Relaxed structures from a DFT study of Si substituting for Al at the coincidence interface of NiAl(110) with Si-terminated 3C-SiC(111)

They can include metastable forms and reference structures, such as a clean host or a free molecule. Learned potentials proposed many of the starting structures, and made any amorphous part.

A slab (Al59C56Ni60Si57, net moment 13.5 μB), relaxed in r2SCAN with the first 48 atoms held:
232
Lattice="0 8.0993 0 -14.3177 0 0 0 0 33.24" pbc="T T F"
Si -14.271 0.016 14.029
Si -2.995 0.574 14.04
Si -0.983 2.911 14
Si -4.018 3.498 13.998
Si -13.252 5.197 14.044
Si -1.98 5.768 14.022
Si -5.034 6.35 14.031
Si -8.126 6.944 14.022
Si -6.059 1.154 14.105
Si -9.154 1.729 14.142
Si -12.248 2.318 14.051
Si -7.07 4.089 14.058
Si -10.185 4.643 14.057
Si -11.228 7.547 14.056
C -2.678 2.324 14.635
C -5.705 2.917 14.592
C -0.622 4.632 14.622
C -3.672 5.217 14.618
C -12.92 6.954 14.571
C -1.64 7.537 14.625
C -4.682 0.003 14.721
C -10.888 1.192 14.744
C -13.958 1.771 14.692
C -8.787 3.513 14.713
C -11.867 4.051 14.686
C -6.752 5.821 14.674
C -9.829 6.373 14.699
C -7.776 0.564 14.789
Al -10.721 2.905 16.445
Ni -0.546 0.825 16.458
Ni -3.714 1.017 16.47
Al -13.605 2.851 16.503
Al -2.242 3.004 16.506
Al -5.167 3.062 16.527
Ni -9.293 4.966 16.465
Al -13.447 6.874 16.506
Al -2.092 6.977 16.52
Al -7.948 3.015 16.563
Ni -12.108 4.766 16.646
Ni -0.666 4.854 16.634
Ni -3.642 5.084 16.633
Ni -6.503 5.178 16.638
Al -10.624 6.894 16.598
Al -7.863 7.052 16.592
Al -5.022 7.127 16.579
Ni -11.882 0.852 16.651
Ni -6.678 0.978 16.685
Ni -9.283 0.918 16.761
Si -3.042 0.544 6.5
Si -6.113 1.128 6.512
Si -9.175 1.709 6.521
Si -12.237 2.284 6.515
Si -0.993 2.858 6.503
Si -4.07 3.438 6.506
Si -7.135 4.019 6.519
Si -10.192 4.599 6.524
Si -13.256 5.174 6.51
Si -2.016 5.751 6.498
Si -5.09 6.333 6.503
Si -8.154 6.916 6.517
Si -11.215 7.493 6.516
Si -14.284 8.065 6.504
C -7.809 0.558 7.125
C -10.872 1.135 7.125
C -13.941 1.709 7.106
C -2.697 2.289 7.099
C -5.767 2.87 7.12
C -8.83 3.448 7.134
C -11.891 4.026 7.123
C -0.644 4.603 7.098
C -3.719 5.183 7.097
C -6.787 5.764 7.114
C -9.85 6.344 7.125
C -12.915 6.918 7.112
C -1.67 7.495 7.097
C -4.742 8.076 7.104
Si -7.803 0.566 9.028
Si -10.869 1.142 9.027
Si -13.94 1.716 9.009
Si -2.695 2.296 9.003
Si -5.763 2.876 9.024
Si -8.824 3.454 9.037
Si -11.888 4.032 9.027
Si -0.64 4.611 9.002
Si -3.714 5.191 9.002
Si -6.781 5.771 9.017
Si -9.845 6.351 9.027
Si -12.912 6.924 9.015
Si -1.666 7.501 9.002
Si -4.737 8.082 9.008
C -12.569 0.569 9.634
C -1.327 1.146 9.613
C -4.396 1.723 9.628
C -13.592 3.458 9.622
C -2.342 4.041 9.605
C -5.414 4.623 9.625
C -8.479 5.201 9.642
C -11.542 5.778 9.64
C -0.294 6.355 9.619
C -3.367 6.933 9.616
C -6.435 7.513 9.633
C -9.501 8.096 9.649
C -7.46 2.304 9.659
C -10.522 2.881 9.658
Si -9.499 0.006 11.547
Si -12.573 0.575 11.53
Si -1.327 1.154 11.508
Si -4.392 1.73 11.529
Si -13.593 3.47 11.517
Si -2.339 4.053 11.498
Si -5.405 4.628 11.521
Si -8.472 5.2 11.536
Si -11.544 5.78 11.538
Si -0.29 6.361 11.52
Si -3.358 6.941 11.515
Si -6.425 7.523 11.53
Si -7.451 2.308 11.567
Si -10.519 2.886 11.561
C -14.276 0.018 12.129
C -3.024 0.584 12.137
C -0.978 2.897 12.111
C -4.032 3.479 12.106
C -13.238 5.202 12.132
C -1.989 5.793 12.116
C -5.059 6.376 12.135
C -8.129 6.953 12.147
C -6.089 1.149 12.18
C -9.153 1.736 12.214
C -12.23 2.316 12.158
C -7.105 4.06 12.154
C -10.169 4.632 12.162
C -11.192 7.531 12.16
Al -2.138 0.927 18.431
Al -13.555 0.883 18.502
Al -5.042 0.972 18.53
Ni -0.725 2.917 18.515
Ni -6.507 3.005 18.517
Ni -3.636 2.977 18.469
Al -2.141 4.976 18.546
Ni -12.105 6.944 18.513
Ni -3.557 7.024 18.533
Ni -0.65 6.975 18.45
Ni -12.136 2.878 18.557
Ni -9.333 2.939 18.552
Al -13.569 4.925 18.569
Al -10.701 4.938 18.576
Al -7.905 4.997 18.579
Al -5.037 5.019 18.576
Ni -9.277 7.007 18.618
Ni -6.456 7.057 18.62
Al -10.706 0.9 18.681
Al -7.897 0.95 18.698
Ni -3.559 0.92 20.486
Ni -0.72 0.932 20.491
Al -2.153 2.942 20.544
Ni -12.184 0.936 20.608
Ni -6.421 0.91 20.614
Al -13.608 2.94 20.573
Al -10.734 2.95 20.619
Al -7.874 2.96 20.613
Al -5.012 2.951 20.558
Ni -12.17 4.964 20.58
Ni -9.302 4.982 20.594
Ni -6.439 4.984 20.577
Ni -3.564 4.973 20.567
Ni -0.716 4.973 20.575
Al -13.595 6.997 20.557
Al -10.743 6.989 20.621
Al -4.985 7.007 20.601
Al -2.131 7.006 20.557
Ni -9.301 0.918 20.701
Al -7.858 6.998 20.659
Al -13.628 0.925 22.588
Al -10.759 0.927 22.643
Al -4.972 0.941 22.571
Al -2.147 0.919 22.558
Ni -9.295 2.937 22.65
Ni -6.418 2.939 22.622
Ni -12.188 2.95 22.642
Ni -3.561 2.955 22.602
Ni -0.729 2.955 22.621
Al -13.604 4.975 22.599
Al -10.74 4.973 22.615
Al -7.859 4.974 22.621
Al -4.999 4.952 22.578
Al -2.147 4.978 22.595
Ni -12.189 7.009 22.63
Ni -0.717 6.993 22.6
Al -7.841 0.92 22.651
Ni -9.311 7.01 22.66
Ni -6.368 6.998 22.712
Ni -3.603 6.989 22.684
Ni -12.194 0.926 24.63
Ni -9.303 0.923 24.637
Ni -6.363 0.872 24.627
Ni -3.598 0.876 24.602
Ni -0.729 0.927 24.599
Al -13.616 2.948 24.645
Al -4.994 2.95 24.632
Al -2.165 2.948 24.628
Al -7.84 2.95 24.642
Ni -12.181 4.966 24.619
Ni -9.301 4.972 24.615
Ni -6.379 5.028 24.617
Ni -3.608 5.022 24.614
Ni -0.721 4.964 24.616
Al -13.609 6.995 24.636
Si -4.985 6.997 24.637
Al -2.114 6.996 24.629
Al -10.739 2.95 24.654
Al -10.752 6.995 24.652
Al -7.886 6.997 24.656
Ni -9.282 2.944 26.546
Ni -0.74 2.949 26.549
Ni -6.361 7.001 26.486
Ni -3.618 6.998 26.483
Ni -12.18 2.944 26.557
Ni -6.419 2.948 26.551
Ni -3.575 2.951 26.55
Ni -12.183 6.997 26.558
Ni -9.315 7.001 26.558
Ni -0.711 6.995 26.552
Al -13.618 0.927 26.744
Al -10.741 0.927 26.742
Al -7.849 0.915 26.724
Al -2.153 0.916 26.726
Al -13.606 4.967 26.739
Al -10.734 4.967 26.737
Al -7.856 4.981 26.72
Al -2.154 4.981 26.724
Al -4.99 0.941 26.779
Al -5 4.957 26.775

A slab (Al59C56Ni60Si57, net moment 13.5 μB), relaxed in r2SCAN with the first 48 atoms held:
232
Lattice="0 8.0993 0 -14.3177 0 0 0 0 33.24" pbc="T T F"
Si -14.271 0.016 14.029
Si -2.995 0.574 14.04
Si -0.983 2.911 14
Si -4.018 3.498 13.998
Si -13.252 5.197 14.044
Si -1.98 5.768 14.022
Si -5.034 6.35 14.031
Si -8.126 6.944 14.022
Si -6.059 1.154 14.105
Si -9.154 1.729 14.142
Si -12.248 2.318 14.051
Si -7.07 4.089 14.058
Si -10.185 4.643 14.057
Si -11.228 7.547 14.056
C -2.678 2.324 14.635
C -5.705 2.917 14.592
C -0.622 4.632 14.622
C -3.672 5.217 14.618
C -12.92 6.954 14.571
C -1.64 7.537 14.625
C -4.682 0.003 14.721
C -10.888 1.192 14.744
C -13.958 1.771 14.692
C -8.787 3.513 14.713
C -11.867 4.051 14.686
C -6.752 5.821 14.674
C -9.829 6.373 14.699
C -7.776 0.564 14.789
Al -10.721 2.905 16.445
Ni -0.546 0.825 16.458
Ni -3.714 1.017 16.47
Al -13.605 2.851 16.503
Al -2.242 3.004 16.506
Al -5.167 3.062 16.527
Ni -9.293 4.966 16.465
Al -13.447 6.874 16.506
Al -2.092 6.977 16.52
Al -7.948 3.015 16.563
Ni -12.108 4.766 16.646
Ni -0.666 4.854 16.634
Ni -3.642 5.084 16.633
Ni -6.503 5.178 16.638
Al -10.624 6.894 16.598
Al -7.863 7.052 16.592
Al -5.022 7.127 16.579
Ni -11.882 0.852 16.651
Ni -6.678 0.978 16.685
Ni -9.283 0.918 16.761
Si -3.042 0.544 6.5
Si -6.113 1.128 6.512
Si -9.175 1.709 6.521
Si -12.237 2.284 6.515
Si -0.993 2.858 6.503
Si -4.07 3.438 6.506
Si -7.135 4.019 6.519
Si -10.193 4.599 6.524
Si -13.256 5.174 6.51
Si -2.016 5.751 6.498
Si -5.09 6.333 6.503
Si -8.154 6.916 6.517
Si -11.215 7.493 6.516
Si -14.284 8.065 6.504
C -7.809 0.559 7.125
C -10.873 1.136 7.125
C -13.941 1.709 7.106
C -2.697 2.289 7.099
C -5.767 2.87 7.12
C -8.83 3.448 7.134
C -11.891 4.026 7.123
C -0.644 4.603 7.098
C -3.719 5.183 7.098
C -6.787 5.764 7.114
C -9.85 6.344 7.125
C -12.915 6.918 7.112
C -1.67 7.495 7.097
C -4.742 8.076 7.104
Si -7.803 0.566 9.028
Si -10.869 1.142 9.027
Si -13.94 1.716 9.009
Si -2.695 2.296 9.003
Si -5.763 2.876 9.024
Si -8.824 3.454 9.037
Si -11.888 4.032 9.027
Si -0.64 4.611 9.002
Si -3.714 5.191 9.002
Si -6.781 5.772 9.017
Si -9.845 6.351 9.027
Si -12.912 6.924 9.015
Si -1.667 7.501 9.002
Si -4.737 8.082 9.008
C -12.569 0.569 9.634
C -1.327 1.146 9.613
C -4.396 1.723 9.628
C -13.592 3.458 9.622
C -2.342 4.041 9.605
C -5.414 4.623 9.625
C -8.479 5.202 9.642
C -11.542 5.778 9.64
C -0.294 6.355 9.619
C -3.367 6.933 9.616
C -6.436 7.514 9.633
C -9.501 8.096 9.649
C -7.46 2.304 9.659
C -10.522 2.881 9.658
Si -9.499 0.006 11.547
Si -12.573 0.575 11.53
Si -1.327 1.154 11.508
Si -4.392 1.73 11.529
Si -13.593 3.47 11.517
Si -2.339 4.053 11.498
Si -5.406 4.628 11.521
Si -8.472 5.2 11.536
Si -11.544 5.78 11.538
Si -0.29 6.361 11.52
Si -3.358 6.941 11.515
Si -6.425 7.523 11.53
Si -7.451 2.308 11.567
Si -10.519 2.886 11.561
C -14.276 0.018 12.129
C -3.024 0.584 12.137
C -0.978 2.897 12.111
C -4.033 3.479 12.106
C -13.238 5.202 12.132
C -1.989 5.793 12.116
C -5.059 6.376 12.135
C -8.129 6.953 12.147
C -6.089 1.149 12.18
C -9.153 1.736 12.214
C -12.23 2.316 12.158
C -7.105 4.06 12.154
C -10.169 4.632 12.162
C -11.192 7.531 12.16
Al -2.142 0.927 18.435
Al -13.557 0.882 18.499
Al -5.039 0.972 18.537
Ni -0.729 2.916 18.514
Ni -6.502 3.005 18.52
Ni -3.637 2.977 18.474
Al -2.144 4.975 18.549
Ni -12.106 6.943 18.514
Ni -3.558 7.025 18.53
Ni -0.654 6.975 18.45
Ni -12.138 2.877 18.555
Ni -9.329 2.938 18.553
Al -13.572 4.924 18.567
Al -10.7 4.937 18.571
Al -7.9 4.995 18.58
Al -5.035 5.017 18.581
Ni -9.275 7.005 18.615
Ni -6.451 7.057 18.616
Al -10.705 0.899 18.678
Al -7.892 0.95 18.698
Ni -3.561 0.916 20.507
Ni -0.719 0.933 20.49
Al -2.155 2.94 20.549
Ni -12.186 0.934 20.603
Ni -6.418 0.908 20.627
Al -13.61 2.938 20.568
Al -10.736 2.948 20.611
Al -5.01 2.949 20.573
Al -7.869 2.957 20.612
Ni -12.173 4.963 20.573
Ni -9.302 4.977 20.585
Ni -6.433 4.982 20.591
Ni -3.565 4.971 20.583
Ni -0.715 4.969 20.576
Al -13.598 6.996 20.556
Al -10.742 6.986 20.616
Al -7.864 6.995 20.646
Al -4.985 7.005 20.602
Al -2.124 7.005 20.551
Ni -9.302 0.919 20.694
Al -13.623 0.922 22.59
Al -10.759 0.923 22.631
Al -4.978 0.922 22.607
Al -2.136 0.921 22.567
Ni -9.299 2.938 22.634
Ni -6.422 2.937 22.631
Ni -12.192 2.951 22.625
Ni -3.561 2.951 22.616
Ni -0.715 2.952 22.623
Al -13.6 4.975 22.602
Al -10.741 4.973 22.602
Al -7.87 4.968 22.622
Al -4.998 4.967 22.609
Al -2.138 4.971 22.599
Ni -12.194 7.005 22.618
Ni -3.557 6.989 22.634
Ni -0.715 6.991 22.609
Al -7.852 0.922 22.652
Ni -9.302 7.005 22.651
Ni -6.42 6.993 22.662
Ni -12.18 0.923 24.632
Ni -9.318 0.919 24.644
Ni -6.429 0.918 24.643
Ni -3.555 0.921 24.611
Ni -0.706 0.923 24.611
Al -10.742 2.941 24.614
Al -4.999 2.945 24.645
Al -2.138 2.944 24.642
Ni -12.16 4.965 24.633
Ni -9.325 4.972 24.631
Ni -6.427 4.977 24.619
Ni -3.563 4.974 24.625
Ni -0.713 4.964 24.619
Al -13.597 6.994 24.649
Al -10.75 6.999 24.616
Al -2.129 6.997 24.644
Al -13.597 2.945 24.655
Al -7.874 2.948 24.66
Al -7.877 6.994 24.674
Al -4.993 6.998 24.66
Ni -6.438 2.945 26.56
Ni -3.567 2.947 26.555
Ni -0.707 2.945 26.563
Ni -12.111 3.002 26.565
Ni -9.369 3.004 26.561
Si -10.738 4.969 26.614
Ni -12.115 6.934 26.566
Ni -9.377 6.936 26.567
Ni -6.435 7.001 26.571
Ni -3.557 6.997 26.563
Ni -0.699 6.994 26.562
Al -13.58 0.921 26.74
Al -10.744 0.921 26.743
Al -7.894 0.923 26.737
Al -4.996 0.923 26.747
Al -2.131 0.922 26.744
Al -13.609 4.969 26.735
Al -7.858 4.97 26.73
Al -5.002 4.971 26.743
Al -2.138 4.97 26.743

A slab (Al59C56Ni60Si57, net moment 10.8 μB), relaxed in r2SCAN with the first 48 atoms held:
232
Lattice="0 8.0993 0 -14.3177 0 0 0 0 33.24" pbc="T T F"
Si -14.271 0.016 14.029
Si -2.995 0.574 14.04
Si -0.983 2.911 14
Si -4.018 3.498 13.998
Si -13.252 5.197 14.044
Si -1.98 5.768 14.022
Si -5.034 6.35 14.031
Si -8.126 6.944 14.022
Si -6.059 1.154 14.105
Si -9.154 1.729 14.142
Si -12.248 2.318 14.051
Si -7.07 4.089 14.058
Si -10.185 4.643 14.057
Si -11.228 7.547 14.056
C -2.678 2.324 14.635
C -5.705 2.917 14.592
C -0.622 4.632 14.622
C -3.672 5.217 14.618
C -12.92 6.954 14.571
C -1.64 7.537 14.625
C -4.682 0.003 14.721
C -10.888 1.192 14.744
C -13.958 1.771 14.692
C -8.787 3.513 14.713
C -11.867 4.051 14.686
C -6.752 5.821 14.674
C -9.829 6.373 14.699
C -7.776 0.564 14.789
Al -10.721 2.905 16.445
Ni -0.546 0.825 16.458
Ni -3.714 1.017 16.47
Al -13.605 2.851 16.503
Al -2.242 3.004 16.506
Al -5.167 3.062 16.527
Ni -9.293 4.966 16.465
Al -13.447 6.874 16.506
Al -2.092 6.977 16.52
Al -7.948 3.015 16.563
Ni -12.108 4.766 16.646
Ni -0.666 4.854 16.634
Ni -3.642 5.084 16.633
Ni -6.503 5.178 16.638
Al -10.624 6.894 16.598
Al -7.863 7.052 16.592
Al -5.022 7.127 16.579
Ni -11.882 0.852 16.651
Ni -6.678 0.978 16.685
Ni -9.283 0.918 16.761
Si -8.832 3.45 5.023
Si -3.038 0.544 6.476
Si -6.102 1.12 6.486
Si -12.253 2.279 6.49
Si -0.995 2.859 6.48
Si -4.059 3.442 6.478
Si -13.265 5.179 6.484
Si -2.013 5.753 6.476
Si -5.078 6.333 6.476
Si -8.154 6.919 6.487
Si -11.225 7.488 6.488
Si -14.289 8.066 6.482
Si -9.175 1.713 6.583
Si -7.141 4.016 6.583
Si -10.19 4.592 6.588
C -7.807 0.562 7.101
C -10.872 1.136 7.098
C -13.943 1.709 7.096
C -2.7 2.289 7.087
C -5.772 2.868 7.092
C -11.888 4.021 7.097
C -0.642 4.603 7.087
C -3.718 5.183 7.088
C -6.792 5.765 7.088
C -9.846 6.341 7.101
C -12.915 6.919 7.101
C -1.67 7.495 7.088
C -4.743 8.073 7.093
C -8.83 3.446 7.252
Si -7.801 0.564 9.027
Si -10.873 1.141 9.025
Si -13.943 1.716 9
Si -2.693 2.297 8.992
Si -5.759 2.875 9.02
Si -11.892 4.031 9.024
Si -0.641 4.613 8.992
Si -3.71 5.192 8.993
Si -6.779 5.771 9.015
Si -9.847 6.35 9.027
Si -12.916 6.924 9.007
Si -1.666 7.502 8.992
Si -4.733 8.081 8.999
Si -8.824 3.453 9.121
C -12.569 0.569 9.621
C -1.327 1.147 9.603
C -4.396 1.723 9.613
C -13.591 3.458 9.609
C -2.342 4.042 9.594
C -5.414 4.622 9.612
C -8.477 5.209 9.648
C -11.542 5.777 9.627
C -0.294 6.355 9.609
C -3.368 6.934 9.607
C -6.436 7.513 9.618
C -9.501 8.096 9.634
C -7.454 2.297 9.665
C -10.53 2.877 9.663
Si -9.501 0.005 11.547
Si -12.575 0.574 11.527
Si -1.327 1.155 11.504
Si -4.389 1.73 11.525
Si -13.594 3.471 11.514
Si -2.338 4.054 11.494
Si -5.404 4.627 11.519
Si -8.471 5.205 11.549
Si -11.546 5.78 11.537
Si -0.291 6.362 11.517
Si -3.356 6.941 11.512
Si -6.423 7.522 11.529
Si -7.446 2.303 11.579
Si -10.526 2.883 11.573
C -14.276 0.018 12.121
C -3.024 0.584 12.128
C -0.978 2.897 12.103
C -4.032 3.479 12.096
C -7.104 4.06 12.147
C -13.239 5.203 12.123
C -1.989 5.793 12.107
C -5.059 6.375 12.125
C -8.129 6.956 12.142
C -11.193 7.53 12.15
C -6.086 1.147 12.173
C -9.154 1.735 12.206
C -12.234 2.315 12.153
C -10.17 4.632 12.155
Al -2.138 0.927 18.43
Ni -0.646 6.976 18.446
Al -13.551 0.882 18.5
Al -5.043 0.973 18.532
Ni -12.134 2.877 18.55
Ni -9.334 2.939 18.548
Ni -0.722 2.916 18.509
Ni -6.509 3.003 18.517
Ni -3.637 2.979 18.469
Al -2.138 4.976 18.548
Ni -12.103 6.945 18.511
Ni -3.558 7.023 18.525
Al -13.564 4.926 18.572
Al -10.703 4.938 18.579
Al -7.908 4.995 18.586
Al -5.041 5.018 18.58
Ni -9.28 7.007 18.613
Ni -6.459 7.059 18.609
Al -10.706 0.899 18.68
Al -7.9 0.952 18.7
Ni -3.56 0.917 20.493
Ni -0.711 0.935 20.483
Al -2.15 2.941 20.537
Al -2.117 7.006 20.539
Ni -12.177 0.937 20.608
Ni -6.425 0.91 20.617
Al -13.599 2.94 20.57
Al -10.737 2.952 20.618
Al -7.881 2.961 20.614
Al -5.015 2.951 20.561
Ni -12.168 4.965 20.597
Ni -9.311 4.979 20.607
Ni -6.444 4.984 20.589
Ni -3.564 4.973 20.57
Ni -0.704 4.969 20.575
Al -13.588 6.997 20.559
Al -10.745 6.987 20.625
Al -7.875 6.996 20.647
Al -4.989 7.006 20.588
Ni -9.315 0.92 20.701
Al -2.137 0.922 22.547
Al -13.625 0.922 22.579
Al -7.849 0.924 22.638
Al -4.976 0.924 22.586
Ni -6.42 2.942 22.617
Ni -12.176 2.953 22.648
Ni -3.56 2.954 22.594
Ni -0.718 2.955 22.608
Al -13.587 4.976 22.619
Al -10.742 4.975 22.648
Al -7.885 4.97 22.635
Al -4.998 4.968 22.592
Al -2.138 4.972 22.584
Ni -12.178 7.004 22.644
Ni -6.416 6.992 22.644
Ni -3.557 6.989 22.611
Ni -0.716 6.989 22.598
Al -10.761 0.925 22.655
Ni -9.318 2.941 22.655
Ni -9.321 7.006 22.671
Ni -12.204 0.925 24.611
Ni -9.294 0.921 24.619
Ni -6.409 0.92 24.622
Ni -3.557 0.923 24.593
Ni -0.727 0.924 24.593
Al -13.624 2.949 24.624
Al -7.846 2.95 24.628
Al -4.99 2.949 24.621
Al -2.149 2.947 24.619
Ni -6.413 4.979 24.604
Ni -3.564 4.976 24.605
Ni -0.728 4.966 24.607
Al -13.624 6.994 24.622
Al -7.85 6.995 24.64
Al -4.984 6.998 24.636
Al -2.141 6.998 24.622
Al -10.741 2.962 24.708
Ni -12.165 4.967 24.676
Ni -9.319 4.973 24.675
Al -10.748 6.982 24.711
Ni -12.289 2.903 26.539
Ni -9.19 2.908 26.536
Ni -6.403 2.949 26.545
Ni -3.571 2.949 26.541
Ni -0.742 2.948 26.547
Ni -12.29 7.035 26.541
Ni -9.196 7.037 26.543
Ni -3.56 6.997 26.549
Ni -0.738 6.993 26.548
Ni -6.404 7 26.554
Al -10.743 0.923 26.697
Al -7.839 0.924 26.748
Al -4.985 0.924 26.737
Al -2.148 0.923 26.735
Al -13.627 4.97 26.721
Al -7.838 4.972 26.716
Al -4.992 4.973 26.732
Al -2.152 4.971 26.733
Al -13.638 0.921 26.751
